Relaxed structures from a DFT study of an adatom of W on free-standing monolayer WSe2 (2H) under 2% biaxial tension

They can include metastable forms and reference structures, such as a clean host or a free molecule. Learned potentials proposed many of the starting structures, and made any amorphous part.

A slab (Se72W37, charge +2), relaxed in r2SCAN+rVV10:
109
Lattice="20.191 0 0 -10.0955 17.4859 0 0 0 19" pbc="T T F"
Se 3.345 1.93 7.221
Se 6.716 1.941 7.193
Se 10.084 1.943 7.179
Se 13.453 1.937 7.178
Se 16.855 2.001 7.173
Se 1.675 4.84 7.211
Se 5.04 4.845 7.193
Se -1.673 4.863 7.2
Se 8.404 4.851 7.176
Se 11.772 4.856 7.172
Se 15.141 4.869 7.178
Se -3.36 7.776 7.178
Se 0.006 7.769 7.191
Se 3.366 7.762 7.186
Se 6.726 7.761 7.179
Se 10.091 7.766 7.173
Se 13.461 7.771 7.17
Se -5.041 10.687 7.178
Se -1.676 10.689 7.181
Se 1.69 10.684 7.188
Se 5.062 10.676 7.193
Se 8.404 10.681 7.179
Se 11.788 10.677 7.178
Se -6.719 13.604 7.199
Se -3.363 13.605 7.191
Se 0.003 13.607 7.188
Se 3.358 13.595 7.193
Se 6.691 13.579 7.173
Se 10.161 13.596 7.173
Se -5.066 16.515 7.211
Se -1.69 16.519 7.186
Se 1.682 16.53 7.193
Se 5.01 16.489 7.173
Se 8.43 16.524 7.249
Se -0.02 1.846 7.353
Se -8.507 16.544 7.353
W 6.731 0.001 8.839
W 10.086 0.007 8.831
W 13.465 0.011 8.835
W 16.755 0.015 8.781
W 5.042 2.91 8.849
W 8.408 2.915 8.827
W 11.77 2.915 8.821
W 15.135 2.919 8.815
W -3.367 5.84 8.828
W -0.002 5.836 8.847
W 3.367 5.828 8.839
W 6.729 5.823 8.827
W 10.088 5.824 8.816
W 13.454 5.832 8.817
W -5.048 8.742 8.818
W -1.68 8.748 8.826
W 1.69 8.741 8.832
W 5.05 8.73 8.831
W 8.41 8.735 8.821
W 11.778 8.734 8.817
W -6.721 11.649 8.828
W 10.096 11.647 8.815
W -3.358 11.656 8.826
W 0.005 11.659 8.828
W 3.373 11.656 8.836
W 6.743 11.654 8.836
W 8.391 14.502 8.782
W -5.041 14.565 8.847
W -1.68 14.578 8.832
W 1.686 14.578 8.836
W 3.383 0.007 8.881
W 1.698 2.925 8.881
W -1.703 2.957 8.88
W -8.385 14.532 8.879
W 5.023 14.557 8.853
W 9.967 17.411 9.106
Se 6.737 1.945 10.482
Se 3.381 1.951 10.524
Se 10.09 1.95 10.472
Se 13.451 1.965 10.468
Se 16.799 1.957 10.471
Se -0.007 2.065 10.541
Se -1.699 4.908 10.503
Se 1.689 4.888 10.501
Se 5.054 4.86 10.482
Se 8.413 4.857 10.47
Se 11.771 4.861 10.461
Se 15.132 4.864 10.463
Se -3.37 7.783 10.468
Se 0 7.787 10.479
Se 3.368 7.77 10.48
Se 6.735 7.762 10.472
Se 10.096 7.763 10.461
Se 13.459 7.77 10.463
Se -5.039 10.675 10.468
Se -1.678 10.688 10.472
Se 1.684 10.683 10.474
Se 5.052 10.668 10.473
Se 8.428 10.665 10.468
Se 11.78 10.671 10.463
Se -6.694 13.559 10.503
Se -3.351 13.591 10.479
Se -0.001 13.602 10.474
Se 3.334 13.581 10.491
Se 10.096 13.568 10.471
Se -8.311 16.446 10.541
Se -5.017 16.503 10.5
Se -1.681 16.516 10.48
Se 1.67 16.526 10.473
Se 6.666 13.585 10.573
Se 5.002 16.466 10.573
W 7.536 16.009 10.653
Se 9.227 16.985 11.83

A slab (Se72W37), relaxed in r2SCAN+rVV10:
109
Lattice="20.191 0 0 -10.0955 17.4859 0 0 0 19" pbc="T T F"
Se 8.619 16.394 7.508
Se 3.4 1.946 7.745
Se 0.002 2.007 7.738
Se 5.101 4.84 7.741
Se 1.723 4.862 7.705
Se 6.773 7.735 7.741
Se -3.388 7.805 7.735
Se 0 7.806 7.677
Se 3.396 7.754 7.696
Se 5.064 10.65 7.706
Se -5.082 10.705 7.743
Se -1.72 10.708 7.705
Se 1.653 10.671 7.677
Se 8.427 10.655 7.746
Se -6.758 13.616 7.749
Se -3.399 13.62 7.743
Se -0.04 13.603 7.737
Se 6.675 13.568 7.738
Se 10.077 13.578 7.749
Se -8.403 16.542 7.748
Se 6.784 1.941 7.787
Se 16.853 2.15 7.769
Se 8.476 4.821 7.806
Se -1.669 4.935 7.751
Se 15.142 4.88 7.835
Se 10.124 7.726 7.788
Se 13.448 7.768 7.79
Se 11.765 10.682 7.761
Se 3.305 13.552 7.752
Se 4.887 16.395 7.778
Se -5.051 16.528 7.761
Se -1.686 16.527 7.791
Se 1.663 16.504 7.836
Se 10.195 1.939 7.868
Se 11.831 4.773 7.867
Se 13.62 1.851 8.068
W 6.813 17.45 8.912
W 20.151 0.047 9.335
W 0.056 5.896 9.335
W 1.691 8.739 9.321
W -1.681 8.775 9.347
W -0.026 11.64 9.347
W 3.335 11.577 9.336
W 8.352 14.582 9.337
W 3.365 0.017 9.397
W 1.713 2.935 9.369
W 5.075 2.914 9.4
W -1.616 3.039 9.439
W 3.398 5.827 9.354
W 6.761 5.811 9.405
W -3.353 5.915 9.421
W 5.066 8.716 9.354
W 8.426 8.72 9.401
W -5.052 8.779 9.399
W 11.772 8.757 9.423
W 6.728 11.622 9.37
W 10.081 11.649 9.398
W -3.39 11.672 9.373
W 13.437 11.677 9.396
W 1.614 14.519 9.423
W 4.974 14.451 9.439
W -5.077 14.582 9.396
W -1.717 14.557 9.4
W 11.748 14.589 9.383
W -3.38 17.484 9.423
W 8.452 2.894 9.463
W 10.133 5.805 9.463
W 13.471 5.858 9.472
W -0.021 17.461 9.473
W 11.858 2.869 9.555
W 15.312 3.09 9.649
W 3.289 17.254 9.654
W 15.896 0.539 10.94
Se 8.181 16.648 10.885
Se 0.04 1.969 11.018
Se 3.373 1.96 11.033
Se 1.714 4.887 10.994
Se 5.057 4.863 11.029
Se -1.571 5.034 11.021
Se 0.027 7.819 10.98
Se 3.37 7.769 10.983
Se 6.73 7.762 11.03
Se -3.337 7.86 11.036
Se 1.656 10.64 10.98
Se 5.038 10.645 10.994
Se -5.061 10.72 11.034
Se -1.696 10.694 11
Se 8.402 10.671 11.034
Se 3.269 13.416 11.022
Se -0.064 13.531 11.036
Se -6.77 13.623 11.036
Se -3.402 13.594 11.034
Se 6.727 13.554 11.019
Se 10.035 13.636 11.004
Se -8.475 16.55 11.004
Se 6.728 1.937 11.07
Se 10.112 1.913 11.139
Se 8.423 4.852 11.085
Se 11.813 4.858 11.139
Se 10.1 7.777 11.07
Se 13.462 7.837 11.072
Se 11.763 10.713 11.053
Se -5.08 16.514 11.052
Se -1.74 16.481 11.073
Se 15.168 5.071 11.163
Se 1.505 16.385 11.168
Se 13.609 1.855 11.261
Se 17.042 2.599 11.492
Se 4.588 16.004 11.488

A slab (Se72W37, net moment 2 μB), relaxed in r2SCAN+rVV10:
109
Lattice="20.191 0 0 -10.0955 17.4859 0 0 0 19" pbc="T T F"
Se 8.637 16.385 7.498
Se 3.392 1.944 7.738
Se -0.008 1.994 7.735
Se 5.093 4.841 7.73
Se -1.676 4.916 7.745
Se 1.716 4.856 7.698
Se 6.767 7.741 7.73
Se -3.387 7.798 7.73
Se -0.003 7.801 7.67
Se 3.392 7.756 7.687
Se -5.075 10.701 7.737
Se -1.715 10.705 7.7
Se 1.656 10.674 7.669
Se 5.066 10.658 7.697
Se 8.426 10.663 7.738
Se -6.748 13.611 7.742
Se -3.391 13.617 7.737
Se -0.033 13.607 7.73
Se 3.318 13.566 7.744
Se 6.682 13.582 7.734
Se 10.089 13.573 7.744
Se -8.393 16.534 7.744
Se 6.774 1.942 7.774
Se 10.174 1.942 7.845
Se 16.832 2.106 7.777
Se 8.464 4.828 7.789
Se 11.819 4.791 7.846
Se 15.14 4.88 7.813
Se 10.119 7.734 7.775
Se 13.449 7.768 7.778
Se 11.771 10.68 7.753
Se 4.911 16.429 7.776
Se -5.047 16.524 7.753
Se -1.685 16.527 7.777
Se 1.661 16.507 7.812
Se 13.573 1.879 8
W 6.858 17.414 8.966
W 20.161 0.033 9.333
W 3.391 5.827 9.344
W 0.05 5.889 9.327
W 1.689 8.74 9.313
W 5.062 8.721 9.344
W -1.679 8.769 9.341
W -0.021 11.642 9.341
W 3.338 11.585 9.326
W 8.37 14.582 9.333
W 3.371 0.014 9.392
W 6.719 -0.002 9.412
W 1.704 2.929 9.364
W 5.067 2.915 9.39
W 8.442 2.9 9.446
W -1.638 3.021 9.433
W 6.754 5.815 9.392
W 10.123 5.811 9.446
W -3.357 5.897 9.41
W 8.422 8.726 9.39
W -5.052 8.773 9.391
W 11.774 8.754 9.412
W 6.729 11.632 9.363
W 10.087 11.646 9.392
W -3.384 11.669 9.367
W 13.444 11.672 9.39
W 1.628 14.531 9.409
W 4.978 14.48 9.432
W -5.069 14.579 9.39
W -1.71 14.561 9.391
W 11.761 14.582 9.379
W 11.835 2.882 9.53
W 13.469 5.856 9.457
W -0.019 17.465 9.456
W 15.25 3.076 9.595
W 3.279 17.314 9.594
Se 8.253 16.607 10.928
W 15.96 0.501 10.976
Se 0.03 1.96 11.011
Se 3.37 1.959 11.025
Se 1.708 4.884 10.986
Se 5.052 4.864 11.018
Se -1.578 5.019 11.01
Se -3.339 7.846 11.026
Se 0.026 7.813 10.973
Se 3.367 7.771 10.974
Se 6.726 7.765 11.018
Se 1.66 10.644 10.972
Se -5.055 10.714 11.027
Se -1.69 10.691 10.994
Se 5.038 10.651 10.985
Se 8.401 10.674 11.025
Se 11.768 10.707 11.044
Se 3.278 13.429 11.009
Se -0.05 13.542 11.025
Se -6.758 13.617 11.031
Se -3.393 13.593 11.027
Se 6.73 13.565 11.01
Se 10.049 13.625 11
Se -8.458 16.542 11
Se -5.07 16.513 11.044
Se 6.725 1.939 11.057
Se 10.1 1.919 11.12
Se 8.416 4.856 11.069
Se 11.801 4.866 11.12
Se 15.158 5.042 11.146
Se 10.096 7.779 11.057
Se 13.462 7.829 11.062
Se 1.531 16.41 11.146
Se -1.731 16.485 11.061
Se 13.57 1.879 11.219
Se 17.021 2.594 11.502
Se 4.582 16.021 11.5

A slab (Se72W37, charge +1, net moment 1 μB), relaxed in r2SCAN+rVV10:
109
Lattice="20.191 0 0 -10.0955 17.4859 0 0 0 19" pbc="T T F"
Se 8.567 16.426 7.523
Se 0 7.804 7.631
Se 1.655 10.67 7.631
Se 3.394 1.945 7.708
Se 6.779 1.942 7.742
Se 0.002 2 7.704
Se 16.855 2.139 7.707
Se 5.099 4.839 7.696
Se -1.665 4.925 7.705
Se 1.725 4.859 7.661
Se 6.772 7.737 7.696
Se 10.121 7.73 7.742
Se -3.388 7.799 7.691
Se 3.396 7.754 7.65
Se 13.448 7.764 7.744
Se 5.067 10.649 7.661
Se -5.083 10.704 7.703
Se -1.718 10.707 7.663
Se 8.426 10.66 7.709
Se 11.761 10.686 7.724
Se -6.765 13.62 7.717
Se -3.398 13.622 7.703
Se -0.035 13.606 7.691
Se 3.316 13.551 7.705
Se 6.683 13.57 7.704
Se 10.065 13.592 7.722
Se 4.893 16.393 7.708
Se -8.421 16.545 7.722
Se -5.056 16.529 7.724
Se -1.682 16.529 7.744
Se 10.185 1.945 7.811
Se 8.47 4.824 7.756
Se 11.822 4.779 7.811
Se 15.145 4.868 7.784
Se 1.674 16.508 7.783
Se 13.59 1.869 7.979
W 6.746 17.478 8.916
W 20.145 0.061 9.324
W 1.71 2.938 9.334
W 3.398 5.827 9.31
W 0.059 5.893 9.29
W 1.691 8.738 9.276
W 5.066 8.716 9.31
W -1.68 8.768 9.303
W -0.02 11.642 9.303
W 3.339 11.575 9.29
W 6.723 11.623 9.334
W -3.388 11.671 9.332
W 8.337 14.581 9.324
W 3.359 0.017 9.364
W 6.72 0.001 9.38
W 5.073 2.916 9.358
W 8.45 2.897 9.415
W -1.624 3.025 9.396
W 6.759 5.812 9.36
W 10.129 5.806 9.415
W 13.469 5.844 9.42
W -3.348 5.898 9.371
W 8.425 8.721 9.358
W -5.052 8.772 9.355
W 11.772 8.752 9.38
W 10.078 11.655 9.364
W 13.436 11.675 9.359
W 1.631 14.523 9.371
W 4.982 14.466 9.395
W -5.075 14.584 9.359
W -1.71 14.561 9.355
W 11.741 14.593 9.357
W -0.009 17.471 9.42
W 11.847 2.875 9.498
W 15.297 3.038 9.563
W 3.333 17.291 9.562
Se 0.028 7.817 10.937
Se 3.369 7.769 10.94
Se 1.658 10.64 10.937
Se 8.177 16.651 10.871
W 15.915 0.527 11.013
Se 6.73 1.939 11.027
Se 0.04 1.982 10.991
Se 3.375 1.964 10.996
Se 1.716 4.893 10.955
Se 5.057 4.864 10.987
Se 8.42 4.853 11.039
Se -1.569 5.029 10.972
Se -3.339 7.845 10.989
Se 6.729 7.761 10.987
Se 10.099 7.775 11.027
Se 13.465 7.822 11.026
Se 5.034 10.64 10.955
Se -5.059 10.715 10.993
Se -1.692 10.692 10.956
Se 8.4 10.668 10.996
Se 11.763 10.708 11.013
Se 3.274 13.417 10.973
Se -0.051 13.541 10.989
Se 6.717 13.546 10.992
Se -6.767 13.622 11.001
Se -3.395 13.596 10.993
Se 10.034 13.634 10.981
Se -5.074 16.518 11.013
Se -1.724 16.486 11.026
Se -8.473 16.552 10.981
Se 10.111 1.917 11.089
Se 11.809 4.857 11.089
Se 15.168 5.025 11.094
Se 1.549 16.41 11.095
Se 13.606 1.858 11.216
Se 17.057 2.598 11.477
Se 4.596 15.989 11.474

A slab (Se72W37, charge +1, net moment 3 μB), relaxed in r2SCAN+rVV10:
109
Lattice="20.191 0 0 -10.0955 17.4859 0 0 0 19" pbc="T T F"
Se 6.704 1.951 7.504
Se 10.067 1.952 7.477
Se 13.433 1.959 7.475
Se 5.028 4.863 7.538
Se 8.385 4.873 7.494
Se 11.755 4.877 7.477
Se 15.141 4.877 7.511
Se -3.344 7.758 7.526
Se 6.715 7.785 7.538
Se 10.075 7.789 7.504
Se 13.463 7.785 7.486
Se -5.034 10.682 7.509
Se -1.661 10.673 7.525
Se 11.782 10.69 7.519
Se -6.735 13.602 7.55
Se -3.355 13.59 7.509
Se 0.022 13.589 7.526
Se -5.05 16.508 7.519
Se -1.693 16.505 7.486
Se 1.664 16.507 7.511
Se 3.336 1.951 7.575
Se 16.857 2.032 7.551
Se -1.652 4.835 7.596
Se 1.676 4.828 7.591
Se 0.017 7.757 7.557
Se 3.368 7.769 7.56
Se 1.704 10.678 7.557
Se 5.069 10.706 7.591
Se 8.391 10.707 7.574
Se 3.4 13.585 7.596
Se 4.986 16.442 7.551
Se -0.01 1.855 7.713
Se 10.075 13.625 7.67
Se 6.801 13.652 7.713
Se -8.445 16.52 7.671
Se 8.369 16.54 7.916
W 6.742 0 9.143
W 10.064 0.012 9.127
W 13.409 0.053 9.148
W 8.399 2.926 9.131
W 11.75 2.93 9.121
W 15.071 2.932 9.148
W 10.078 5.834 9.131
W 13.434 5.85 9.127
W -5.043 8.736 9.147
W 11.783 8.732 9.142
W -1.674 14.571 9.147
W 3.428 0.003 9.209
W 16.538 0.166 9.2
W 5.05 2.92 9.181
W 0.013 5.837 9.226
W 3.368 5.828 9.206
W 6.725 5.832 9.166
W 16.823 5.83 9.185
W -1.675 8.739 9.179
W 1.688 8.74 9.203
W 5.05 8.741 9.206
W 8.409 8.737 9.181
W -6.708 11.639 9.167
W -3.35 11.648 9.156
W 3.364 11.641 9.226
W 10.124 11.601 9.209
W 0.006 11.652 9.179
W -5.021 14.561 9.167
W 1.679 14.573 9.185
W -1.673 2.939 9.291
W 1.689 2.912 9.271
W 6.736 11.652 9.271
W -8.355 14.538 9.267
W 5.031 14.551 9.291
W 8.485 14.519 9.445
W -10.014 17.45 9.445
Se 6.75 1.942 10.793
Se 10.073 1.957 10.768
Se 13.388 1.984 10.798
Se 5.067 4.858 10.829
Se 8.415 4.855 10.787
Se 11.754 4.869 10.767
Se 15.083 4.891 10.788
Se -3.376 7.78 10.812
Se -0.002 7.792 10.848
Se 3.369 7.769 10.849
Se 6.739 7.755 10.828
Se 10.106 7.754 10.793
Se 13.458 7.768 10.785
Se 11.828 10.627 10.817
Se -5.024 10.666 10.799
Se -1.683 10.686 10.815
Se 1.664 10.677 10.848
Se -6.645 13.55 10.846
Se -3.336 13.59 10.799
Se -0.013 13.605 10.812
Se -4.972 16.5 10.817
Se -1.68 16.518 10.785
Se 1.623 16.549 10.788
Se 3.419 1.947 10.864
Se -1.687 4.924 10.876
Se 1.701 4.881 10.878
Se 8.436 10.636 10.863
Se 5.036 10.658 10.878
Se 10.241 13.419 10.924
Se 3.306 13.57 10.876
Se -8.184 16.478 10.924
Se 0.028 1.98 10.973
Se 16.741 2.159 10.951
Se 6.713 13.557 10.973
Se 4.819 16.479 10.951
Se 9.157 16.083 11.525
W 7.133 17.254 11.523

A slab (Se72W37, charge +2), relaxed in HSE06:
109
Lattice="20.1177 0 0 -10.0589 17.4225 0 0 0 19" pbc="T T F"
Se 3.33 1.923 7.232
Se 6.69 1.934 7.202
Se 10.048 1.936 7.188
Se 13.403 1.931 7.187
Se 16.795 1.994 7.185
Se -1.667 4.846 7.208
Se 1.669 4.821 7.221
Se 5.02 4.827 7.202
Se 8.372 4.834 7.184
Se 11.729 4.839 7.18
Se 15.087 4.852 7.185
Se -3.347 7.749 7.185
Se 0.006 7.742 7.199
Se 3.353 7.734 7.195
Se 6.7 7.734 7.187
Se 10.055 7.738 7.18
Se 13.412 7.744 7.176
Se -5.021 10.649 7.185
Se 1.685 10.646 7.196
Se 5.045 10.64 7.203
Se 8.374 10.642 7.187
Se 11.746 10.639 7.185
Se -1.669 10.652 7.188
Se 3.348 13.548 7.202
Se 6.669 13.529 7.184
Se 10.124 13.548 7.185
Se -6.696 13.555 7.208
Se -3.351 13.557 7.199
Se 0.004 13.559 7.196
Se 4.993 16.433 7.184
Se -5.049 16.457 7.222
Se -1.684 16.459 7.195
Se 1.678 16.472 7.203
Se 8.401 16.465 7.267
Se -0.023 1.836 7.369
Se -8.481 16.485 7.369
W 6.707 0 8.845
W 10.05 0.007 8.836
W 13.417 0.014 8.842
W 16.693 0.016 8.795
W 8.377 2.905 8.832
W 11.728 2.905 8.825
W 15.077 2.91 8.822
W -3.354 5.821 8.832
W 3.354 5.808 8.845
W 6.705 5.802 8.832
W 10.051 5.803 8.82
W 13.405 5.813 8.82
W -5.03 8.711 8.821
W -1.673 8.718 8.83
W 1.684 8.711 8.837
W 5.031 8.7 8.836
W 8.38 8.704 8.825
W 11.736 8.703 8.82
W -6.695 11.607 8.832
W -3.345 11.614 8.83
W 0.005 11.618 8.832
W 3.361 11.616 8.841
W 6.721 11.612 8.842
W 10.059 11.602 8.821
W 8.36 14.449 8.795
W -1.673 14.525 8.837
W 1.681 14.525 8.841
W 3.368 0.007 8.89
W -1.698 2.949 8.888
W 1.69 2.913 8.89
W 5.022 2.899 8.855
W -0.003 5.816 8.853
W -8.353 14.478 8.888
W -5.023 14.512 8.853
W 5.007 14.506 8.86
W 9.929 17.347 9.119
Se 3.37 1.946 10.529
Se 6.712 1.939 10.484
Se 10.053 1.944 10.473
Se 13.401 1.961 10.471
Se 16.733 1.957 10.476
Se -0.011 2.065 10.547
Se 5.035 4.844 10.484
Se 8.383 4.84 10.471
Se 11.729 4.845 10.461
Se -1.694 4.895 10.506
Se 1.683 4.872 10.503
Se 15.077 4.85 10.463
Se 3.355 7.744 10.482
Se 6.71 7.734 10.473
Se 10.061 7.735 10.461
Se 13.411 7.743 10.462
Se -3.358 7.757 10.468
Se 0 7.761 10.48
Se -5.02 10.636 10.468
Se 1.678 10.646 10.476
Se 5.034 10.63 10.475
Se 8.399 10.625 10.471
Se 11.739 10.632 10.463
Se -1.671 10.65 10.473
Se -6.667 13.508 10.506
Se -3.338 13.542 10.48
Se 3.322 13.533 10.493
Se 10.061 13.513 10.475
Se -0.001 13.553 10.476
Se -8.277 16.38 10.547
Se -4.998 16.444 10.503
Se -1.675 16.456 10.482
Se 1.664 16.467 10.475
Se 6.639 13.536 10.575
Se 4.983 16.404 10.576
W 7.514 15.953 10.671
Se 9.212 16.934 11.824

A slab (Se72W37, net moment 2 μB), relaxed in HSE06:
109
Lattice="20.1177 0 0 -10.0589 17.4225 0 0 0 19" pbc="T T F"
Se 8.602 16.327 7.509
Se 3.381 1.936 7.734
Se -0.008 1.987 7.734
Se 1.711 4.837 7.692
Se 5.076 4.822 7.724
Se -1.671 4.896 7.742
Se 3.381 7.727 7.68
Se 6.745 7.711 7.724
Se -3.375 7.769 7.724
Se -0.003 7.772 7.663
Se 1.65 10.635 7.663
Se 5.049 10.618 7.692
Se 8.396 10.623 7.734
Se 11.727 10.642 7.749
Se -5.058 10.662 7.731
Se -1.709 10.666 7.693
Se 3.308 13.518 7.742
Se 6.658 13.531 7.734
Se 10.049 13.526 7.743
Se -6.727 13.563 7.74
Se -3.381 13.568 7.731
Se -0.034 13.557 7.724
Se -8.366 16.475 7.743
Se -5.029 16.464 7.749
Se 6.752 1.934 7.77
Se 10.141 1.934 7.843
Se 16.77 2.104 7.773
Se 8.436 4.808 7.784
Se 11.778 4.77 7.843
Se 15.085 4.865 7.809
Se 10.084 7.704 7.77
Se 13.401 7.739 7.773
Se 1.653 16.445 7.809
Se 4.887 16.365 7.773
Se -1.679 16.466 7.773
Se 13.53 1.868 8.001
W 6.821 17.357 8.969
W 20.09 0.038 9.332
W 3.381 5.805 9.334
W 0.05 5.868 9.317
W -1.673 8.737 9.33
W 1.682 8.708 9.302
W 5.045 8.688 9.334
W 3.325 11.542 9.317
W -0.021 11.599 9.33
W 8.336 14.523 9.332
W 3.359 0.014 9.385
W 1.7 2.918 9.357
W 5.051 2.905 9.381
W 8.414 2.888 9.438
W -1.628 3.009 9.429
W 6.731 5.793 9.383
W 10.088 5.788 9.439
W 13.421 5.836 9.45
W -3.343 5.879 9.403
W -5.033 8.742 9.382
W 8.392 8.692 9.381
W 11.732 8.723 9.404
W -3.373 11.626 9.358
W 6.705 11.587 9.357
W 10.05 11.603 9.385
W 13.394 11.63 9.382
W 4.963 14.424 9.429
W -5.051 14.526 9.382
W -1.705 14.506 9.382
W 1.62 14.474 9.402
W 11.715 14.53 9.374
W -3.364 17.42 9.404
W -0.02 17.4 9.45
W 11.794 2.87 9.525
W 15.196 3.069 9.583
W 3.264 17.247 9.583
Se 8.222 16.547 10.926
W 15.927 0.483 11
Se 6.701 1.931 11.045
Se 0.035 1.957 11.004
Se 3.361 1.953 11.014
Se 5.034 4.847 11.005
Se 1.703 4.868 10.973
Se -1.57 5.002 10.998
Se 3.355 7.742 10.959
Se 6.702 7.736 11.006
Se 10.06 7.75 11.046
Se -3.326 7.819 11.014
Se 0.026 7.785 10.959
Se 13.415 7.802 11.05
Se 1.654 10.604 10.959
Se 5.018 10.61 10.973
Se 8.371 10.632 11.015
Se -5.037 10.676 11.015
Se -1.684 10.652 10.979
Se 11.726 10.667 11.033
Se 3.265 13.377 10.998
Se -3.381 13.543 11.015
Se -0.052 13.489 11.013
Se 6.705 13.51 11.005
Se -6.734 13.567 11.021
Se 10.013 13.573 10.993
Se -1.726 16.423 11.05
Se -8.424 16.484 10.993
Se -5.051 16.453 11.033
Se 10.063 1.91 11.11
Se 8.386 4.838 11.057
Se 11.759 4.848 11.11
Se 15.107 5.028 11.135
Se 1.523 16.345 11.135
Se 13.529 1.868 11.203
Se 16.96 2.594 11.491
Se 4.557 15.957 11.491

A slab (Se72W37, charge -1, net moment 3 μB), relaxed in r2SCAN+rVV10:
109
Lattice="20.191 0 0 -10.0955 17.4859 0 0 0 19" pbc="T T F"
Se 8.219 16.402 7.481
Se -3.36 7.794 7.628
Se 13.441 7.759 7.642
Se -5.025 10.678 7.627
Se -1.655 10.701 7.648
Se 10.062 1.943 7.712
Se 13.449 1.944 7.686
Se 16.859 1.984 7.716
Se 8.371 4.833 7.726
Se 11.746 4.844 7.677
Se -1.681 4.897 7.716
Se 15.123 4.853 7.655
Se 6.714 7.741 7.711
Se 10.068 7.749 7.677
Se 0.018 7.792 7.68
Se 3.375 7.77 7.715
Se 1.703 10.696 7.674
Se 5.054 10.68 7.689
Se 8.409 10.674 7.685
Se 11.765 10.67 7.654
Se -6.695 13.581 7.716
Se -3.337 13.604 7.68
Se 0.02 13.612 7.674
Se 3.372 13.604 7.675
Se 6.724 13.57 7.676
Se 10.149 13.608 7.716
Se -1.679 16.523 7.715
Se 1.681 16.523 7.689
Se 5.019 16.524 7.676
Se 6.664 1.939 7.777
Se 0 2.075 7.784
Se 5.012 4.801 7.777
Se 1.683 4.888 7.753
Se -8.297 16.447 7.783
Se -5.021 16.499 7.752
Se 3.262 1.883 7.936
W 9.973 17.413 9.041
W 13.453 0.004 9.33
W 11.765 2.914 9.331
W 15.13 2.927 9.319
W 10.078 5.818 9.333
W 13.444 5.827 9.297
W 16.783 5.885 9.289
W 8.406 8.731 9.331
W 11.769 8.729 9.296
W 15.141 8.741 9.268
W -1.684 8.769 9.292
W 1.686 8.774 9.332
W 5.052 8.756 9.347
W -3.342 11.642 9.292
W 6.731 11.648 9.33
W 10.1 11.638 9.318
W 13.488 11.591 9.288
W 0.017 11.667 9.308
W 3.376 11.667 9.324
W -1.654 14.559 9.332
W 1.697 14.575 9.324
W 5.049 14.572 9.312
W 8.401 14.582 9.289
W 0.014 17.483 9.347
W 6.734 17.471 9.289
W 8.392 2.901 9.379
W -1.702 3.017 9.423
W 6.709 5.816 9.379
W -0.002 5.899 9.367
W 3.357 5.861 9.393
W -8.332 14.503 9.423
W -4.987 14.534 9.366
W -3.341 17.462 9.393
W 5.007 2.891 9.455
W 1.606 3.092 9.535
W -6.615 17.33 9.535
Se 15.123 4.879 10.944
Se -3.386 7.814 10.927
Se 13.461 7.772 10.925
Se -5.021 10.646 10.927
Se -1.67 10.693 10.942
Se 11.787 10.657 10.943
Se 8.497 16.562 10.9
W 0.94 0.541 11.029
Se 10.105 1.938 10.993
Se 16.796 1.932 10.964
Se 13.458 1.951 10.968
Se 8.413 4.857 11.003
Se 11.777 4.862 10.961
Se -1.775 5.026 10.976
Se 3.368 7.83 10.998
Se 6.731 7.781 10.993
Se 10.1 7.767 10.961
Se -0.019 7.85 10.975
Se 1.69 10.713 10.966
Se 5.052 10.704 10.979
Se 8.419 10.679 10.967
Se -6.63 13.435 10.976
Se -3.306 13.543 10.974
Se 0.028 13.592 10.966
Se 3.381 13.609 10.965
Se 6.743 13.613 10.953
Se 10.071 13.579 10.962
Se -1.631 16.487 10.998
Se 1.701 16.508 10.979
Se 5.065 16.518 10.953
Se 3.282 1.894 11.145
Se 6.734 1.923 11.05
Se 5.033 4.87 11.05
Se 1.679 5.046 11.097
Se -4.886 16.416 11.097
Se -0.189 2.595 11.518
Se -7.942 16.023 11.519
